Relaxed surfaces of Ba2PtPd3Tl2In2 (P-4m2)

Miller indices refer to the conventional cell with roughly a = 4.8 Å, c = 10.8 Å. A slab's termination, or an adsorbate's site, needn't be the most stable one. Unless it was free, the lattice is the bulk crystal's, which may come from another functional.

A (100) slab (6 Ba, 6 In, 9 Pd, 3 Pt and 6 Tl atoms), relaxed in r2SCAN with the first 10 atoms held:
30
Lattice="4.8538 0 0 0 10.7278 0 0 0 27.9344" pbc="T T F"
Pt 0 0 12.754
Ba 2.427 2.546 12.754
Tl 0 5.364 12.754
Pd 2.427 6.831 12.754
In 2.427 9.519 12.754
Pd 2.427 0 15.181
In 0 1.209 15.181
Pd 0 3.897 15.181
Tl 2.427 5.364 15.181
Ba 0 8.182 15.181
In 2.427 9.429 7.714
Tl 0 5.451 7.755
Ba 2.427 2.372 7.988
Pd 2.427 6.777 8.04
Pt 0 10.513 8.235
Pd 0 3.91 10.245
Pd 2.427 10.71 10.229
Tl 2.427 5.3 10.341
Ba 0 8.175 10.307
In 0 1.255 10.413
In 2.427 9.513 17.529
Ba 2.427 2.575 17.603
Tl 0 5.44 17.576
Pt 0 0.031 17.743
Pd 2.427 6.849 17.673
Pd 2.427 0.263 19.706
Pd 0 3.975 19.888
Ba 0 8.303 19.868
In 0 1.336 20.197
Tl 2.427 5.286 20.166

A (112) slab (8 Ba, 8 In, 12 Pd, 4 Pt and 8 Tl atoms), relaxed in r2SCAN with the first 20 atoms held:
40
Lattice="6.8642 0 0 0 12.7359 0 0 0 26.0604" pbc="T T F"
In 1.716 10.98 10.791
Pd 1.716 4.829 10.93
Ba 5.148 12.106 11.511
Tl 0 2.668 11.585
Tl 3.432 2.668 11.585
Pt 0 9.036 11.585
Pd 3.432 9.036 11.585
Ba 5.148 5.967 11.658
Pd 1.716 0.508 12.239
In 1.716 7.093 12.378
In 5.148 9.13 13.682
Pd 5.148 2.979 13.821
Ba 1.716 10.256 14.402
Tl 0 0.819 14.476
Tl 3.432 0.819 14.476
Ba 1.716 4.117 14.549
Pd 0 7.186 14.476
Pt 3.432 7.186 14.476
Pd 5.148 11.394 15.13
In 5.148 5.243 15.269
In 5.232 12.451 7.998
Pd 0.424 10.808 8.492
Ba 1.795 1.104 8.601
Tl 6.835 4.339 8.627
Pd 5.183 6.58 8.573
Tl 3.519 4.358 8.655
Pt 3.244 10.799 8.671
Ba 1.787 7.736 8.751
Pd 5.175 2.106 9.311
In 5.251 9.137 9.372
Pd 1.742 1.381 16.749
In 1.819 7.086 16.688
Ba 5.219 8.487 17.309
Pt 6.677 5.423 17.389
Tl 0.087 11.865 17.405
Tl 3.403 11.884 17.434
Ba 5.227 2.383 17.459
Pd 1.751 9.643 17.487
Pd 3.856 5.415 17.568
In 1.8 3.772 18.062

A (101) slab (6 Ba, 6 In, 9 Pd, 3 Pt and 6 Tl atoms), relaxed in r2SCAN with the first 12 atoms held:
30
Lattice="4.8538 0 0 0 11.7747 0 0 0 28.9545" pbc="T T F"
Ba 2.427 10.093 12.21
Ba 0 4.453 12.322
Tl 0 0.885 13.372
Pd 2.427 6.773 13.372
In 0 7.874 13.87
Pd 2.427 2.222 13.976
Pd 0 10.323 14.978
In 2.427 4.671 15.084
Pt 0 5.772 15.583
Tl 2.427 11.66 15.583
Ba 2.427 8.092 16.632
Ba 0 2.452 16.744
Ba 0 6.529 8.21
Tl 0 2.849 8.881
Pd 2.427 8.829 9.297
In 0 10.051 9.294
Pd 2.427 4.256 9.523
Pd 0 0.606 10.591
In 2.427 6.628 10.747
Tl 2.427 1.856 11.028
Pt 0 7.864 11.048
Pd 2.427 4.68 17.875
Tl 0 10.683 17.937
In 0 5.938 18.219
Pd 2.427 0.124 18.368
Pd 0 8.287 19.466
In 2.427 2.467 19.656
Pt 0 3.726 19.651
Tl 2.427 9.61 20.076
Ba 2.427 5.87 20.802

A (113) slab (10 Ba, 10 In, 15 Pd, 5 Pt and 10 Tl atoms), relaxed in r2SCAN with the first 18 atoms held:
50
Lattice="6.8642 0 0 3.4321 14.8694 0 0 0 27.6898" pbc="T T F"
Pt 3.432 5.363 11.836
Pd 6.864 5.363 11.836
In 5.148 3.302 12.237
Ba 8.58 8.388 12.361
Pd 5.148 13.856 12.852
Tl 3.432 11.61 13.074
Tl 6.864 11.61 13.074
Pd 5.148 9.363 13.297
Ba 8.58 14.831 13.788
In 1.716 5.047 13.912
Pd 3.432 2.987 14.313
Pt 6.864 2.987 14.313
In 1.716 0.926 14.713
Ba 5.148 6.012 14.838
Pd 8.58 11.48 15.328
Tl 3.432 9.233 15.551
Tl 6.864 9.233 15.551
Pd 1.716 6.986 15.773
Tl 3.544 1.518 8.105
Tl 6.808 1.512 8.122
Pd 1.739 3.61 8.384
Pd 5.181 14.418 8.701
Ba 5.224 4.787 8.813
In 8.626 9.389 8.997
Pd 3.835 7.723 9.274
Pt 6.645 7.661 9.46
In 1.809 5.907 9.708
Ba 5.198 10.73 9.759
Pd 5.17 1.299 10.459
Tl 3.33 13.801 10.565
Tl 6.998 13.825 10.601
Pd 8.592 11.452 10.756
Ba 1.723 2.3 11.295
In 5.106 7.423 11.579
Ba 5.106 12.468 16.182
In 5.211 2.469 16.38
Pt 3.2 0.723 16.959
In 8.483 13.566 17.012
Pd 0.289 0.553 17.06
Ba 1.744 3.699 17.296
Pd 5.188 4.685 17.88
Pd 5.17 9.303 17.874
Tl 3.531 6.945 18.095
Tl 6.815 6.966 18.121
Ba 8.66 10.188 18.669
Pt 3.247 13.191 19.089
In 5.355 14.844 19.243
Pd 7.383 13.05 19.422
In 5.228 11.441 19.56
Ba 5.276 1.179 19.677

A (103) slab (8 Ba, 8 In, 12 Pd, 4 Pt and 8 Tl atoms), relaxed in r2SCAN with the first 20 atoms held:
40
Lattice="4.8538 0 0 0 18.0863 0 0 0 25.8764" pbc="T T F"
Tl 0 3.182 10.779
Pd 2.427 12.225 10.779
Pd 0 0.357 11.037
In 2.427 9.554 11.245
Ba 2.427 15.689 11.389
Ba 0 6.807 11.608
In 0 12.942 11.752
Pd 2.427 4.052 11.96
Tl 2.427 1.228 12.218
Pt 0 10.271 12.218
Pd 2.427 8.317 13.658
Tl 0 17.36 13.658
Pd 0 14.536 13.916
In 2.427 5.646 14.124
Ba 2.427 11.781 14.268
Ba 0 2.899 14.487
In 0 9.034 14.631
Pd 2.427 0.144 14.839
Pt 0 6.363 15.097
Tl 2.427 15.406 15.097
Tl 0 6.991 7.887
Pd 0 4.196 8.265
In 2.427 13.348 8.316
Pd 2.427 15.969 8.33
Ba 2.427 1.478 8.552
Ba 0 10.644 8.793
In 0 16.832 8.848
Tl 2.427 5.081 9.215
Pd 2.427 7.882 9.157
Pt 0 14.132 9.312
Pd 2.427 4.455 16.605
Pd 0 10.706 16.722
Tl 0 13.517 16.679
In 2.427 1.742 17.031
Ba 2.427 7.947 17.091
Ba 0 17.15 17.335
Pt 0 2.62 17.477
In 0 5.251 17.579
Pd 2.427 14.397 17.615
Tl 2.427 11.591 17.979

A (201) slab (10 Ba, 10 In, 15 Pd, 5 Pt and 10 Tl atoms), relaxed in r2SCAN with the first 18 atoms held:
50
Lattice="4.8538 0 0 0 21.9977 0 0 0 27.6353" pbc="T T F"
In 0 11.107 11.717
Ba 2.427 1.412 12.012
Pd 0 13.729 12.31
Tl 0 4.161 12.634
Tl 2.427 15.16 12.634
Pd 2.427 5.592 12.958
Ba 0 17.908 13.256
In 2.427 8.213 13.551
Pt 0 9.392 13.818
Pd 2.427 20.391 13.818
In 0 21.571 14.084
Ba 2.427 11.876 14.379
Pd 0 2.194 14.677
Tl 2.427 3.625 15.001
Tl 0 14.624 15.001
Pd 2.427 16.055 15.325
Ba 0 6.374 15.623
In 2.427 18.676 15.918
Tl 0 5.228 7.836
Pd 2.427 6.557 8.399
In 2.427 9.217 8.58
Ba 0 18.994 8.808
In 0 0.679 9.218
Pt 0 10.148 9.294
Pd 2.427 21.497 9.468
Ba 2.427 12.769 9.651
Pd 0 3.225 10.007
Tl 0 15.601 10.138
Tl 2.427 4.545 10.225
Pd 2.427 17.036 10.506
Ba 0 7.411 10.823
Pd 2.427 9.905 11.319
In 2.427 19.608 11.292
Pt 0 20.894 11.366
Pd 2.427 8.872 16.251
In 0 10.186 16.349
Pt 0 19.856 16.313
Ba 2.427 0.388 16.786
Pd 0 12.74 17.134
Tl 0 3.249 17.422
Tl 2.427 14.092 17.487
Pd 2.427 4.556 17.624
Ba 0 16.958 17.88
Pt 0 8.3 18.175
Pd 2.427 19.645 18.341
In 2.427 7.093 18.45
Ba 2.427 10.664 18.901
In 0 20.581 18.999
Pd 0 1.229 19.242
Tl 2.427 2.544 19.801

A (102) slab (6 Ba, 6 In, 9 Pd, 3 Pt and 6 Tl atoms), relaxed in r2SCAN with the first 13 atoms held:
30
Lattice="4.8538 0 0 0 14.4679 0 0 0 26.597" pbc="T T F"
Ba 2.427 13.099 11.408
Tl 2.427 2.349 11.499
Pd 2.427 9.583 11.499
In 0 10.479 12.31
In 2.427 7.058 12.487
Tl 0 0.721 13.298
Pt 0 7.954 13.298
Ba 0 4.438 13.39
Pd 0 12.472 14.114
Pd 2.427 1.808 14.283
Ba 2.427 9.842 15.007
Pd 2.427 6.326 15.098
Tl 2.427 13.56 15.098
Pd 2.427 12.772 8.442
In 0 13.829 8.738
In 2.427 10.202 8.867
Tl 0 3.903 9.657
Pt 0 11.222 9.675
Ba 0 7.657 9.846
Pd 0 1.282 10.597
Pd 2.427 5.035 10.741
In 0 7.284 15.875
In 2.427 3.742 16.143
Pt 0 4.742 16.675
Ba 0 1.166 16.95
Tl 0 11.904 17.029
Pd 2.427 12.916 17.742
Pd 0 9.16 17.753
Ba 2.427 6.486 18.357
Tl 2.427 10.25 18.719

A (104) slab (10 Ba, 10 In, 15 Pd, 5 Pt and 10 Tl atoms), relaxed in r2SCAN with the first 18 atoms held:
50
Lattice="4.8538 0 0 0 22.1817 0 0 0 27.6475" pbc="T T F"
In 2.427 4.603 11.647
Pd 2.427 21.237 11.642
Ba 0 1.833 11.65
In 0 7.897 12.59
Ba 2.427 10.668 12.586
Pd 0 13.445 12.595
Pt 0 5.188 12.705
Tl 0 16.279 12.705
Pd 2.427 3.064 13.879
Tl 2.427 14.155 13.879
In 2.427 0.355 13.994
Pd 2.427 16.989 13.989
Ba 0 19.766 13.998
In 0 3.649 14.937
Ba 2.427 6.42 14.934
Pd 0 9.197 14.942
Pt 0 0.94 15.053
Tl 0 12.031 15.053
Tl 0 2.826 7.975
Pd 0 0.13 8.255
In 2.427 8.822 9.241
Tl 2.427 0.579 9.271
Pd 2.427 3.414 9.281
Ba 0 6.122 9.356
Pd 2.427 11.412 9.592
In 0 12.174 10.217
Tl 0 20.404 10.2
Pt 0 9.436 10.344
Ba 2.427 14.944 10.275
Pd 0 17.615 10.369
Tl 2.427 18.438 11.45
Pd 2.427 7.301 11.495
Tl 2.427 9.876 16.143
Pd 2.427 12.682 16.323
Ba 0 15.54 16.262
Pd 2.427 20.998 16.307
In 2.427 18.238 16.393
Ba 2.427 2.281 17.211
Pd 0 5.016 17.237
In 0 21.729 17.34
Pt 0 19.047 17.38
Tl 0 7.8 17.543
Pd 2.427 8.575 18.538
Tl 2.427 5.74 18.588
Ba 0 11.28 18.634
In 2.427 13.957 18.691
Pd 2.427 16.671 18.673
Pt 0 14.835 19.186
Ba 2.427 19.989 19.454
In 0 17.43 19.646

A (111) slab (16 Ba, 16 In, 24 Pd, 8 Pt and 16 Tl atoms), relaxed in r2SCAN with the first 28 atoms held:
80
Lattice="6.8642 0 0 0 22.5268 0 0 0 28.8756" pbc="T T F"
Pd 5.148 1.097 12.356
Pd 1.716 12.36 12.356
Pt 0 8.126 12.803
Pd 3.432 8.126 12.803
Pd 0 19.389 12.803
Pt 3.432 19.389 12.803
Pd 1.716 3.892 13.25
Pd 5.148 15.155 13.25
Ba 5.148 5.178 13.662
Ba 1.716 16.441 13.662
In 1.716 6.451 14.069
In 5.148 17.715 14.069
Tl 0 1.971 14.438
Tl 3.432 1.971 14.438
Tl 0 13.235 14.438
Tl 3.432 13.235 14.438
In 5.148 8.755 14.806
In 1.716 20.018 14.806
Ba 1.716 10.028 15.214
Ba 5.148 21.291 15.214
Pd 1.716 0.051 15.625
Pd 5.148 11.314 15.625
Pd 0 7.08 16.072
Pt 3.432 7.08 16.072
Pt 0 18.344 16.072
Pd 3.432 18.344 16.072
Pd 5.148 2.846 16.519
Pd 1.716 14.109 16.519
Tl 0.044 3.835 8.003
Tl 3.477 3.821 7.996
In 5.209 10.283 8.463
In 1.77 21.669 8.461
Ba 5.211 0.616 8.748
Ba 1.786 11.978 8.83
Pd 1.75 1.791 9.088
Pd 5.158 12.798 9.329
Pd 0.435 9.031 9.509
Pd 3.825 20.326 9.517
Pt 3.213 9.067 9.726
Pt 6.644 20.372 9.687
Pd 5.18 4.906 10.033
Ba 5.208 17.447 10.332
Ba 1.784 6.225 10.409
Pd 1.724 16.24 10.466
In 5.249 7.543 10.634
In 1.796 18.882 10.669
Tl 3.501 14.24 11.096
Tl 6.824 14.223 11.095
Tl 0.041 2.964 11.158
Tl 3.422 2.967 11.157
In 1.672 9.853 11.711
In 5.114 21.111 11.705
Ba 5.124 11.026 11.956
Ba 1.699 22.335 11.955
Ba 1.692 4.18 16.919
Ba 5.131 15.398 16.92
In 5.104 5.354 17.165
In 1.682 16.622 17.171
Tl 3.473 12.243 17.717
Tl 6.854 12.239 17.719
Tl 0.069 0.966 17.78
Tl 3.391 0.983 17.781
In 1.817 7.664 18.241
In 5.228 18.851 18.206
Pd 5.156 21.493 18.409
Ba 5.216 8.981 18.467
Ba 1.776 20.286 18.544
Pd 1.747 10.3 18.843
Pt 6.646 6.139 19.15
Pt 3.212 17.361 19.189
Pd 3.867 6.175 19.366
Pd 0.393 17.407 19.359
Pd 1.726 2.408 19.546
Pd 5.182 13.415 19.787
Ba 5.218 3.228 20.046
Ba 1.779 14.59 20.127
In 1.777 4.923 20.412
In 5.202 16.064 20.415
Tl 0.045 11.385 20.88
Tl 3.477 11.371 20.873
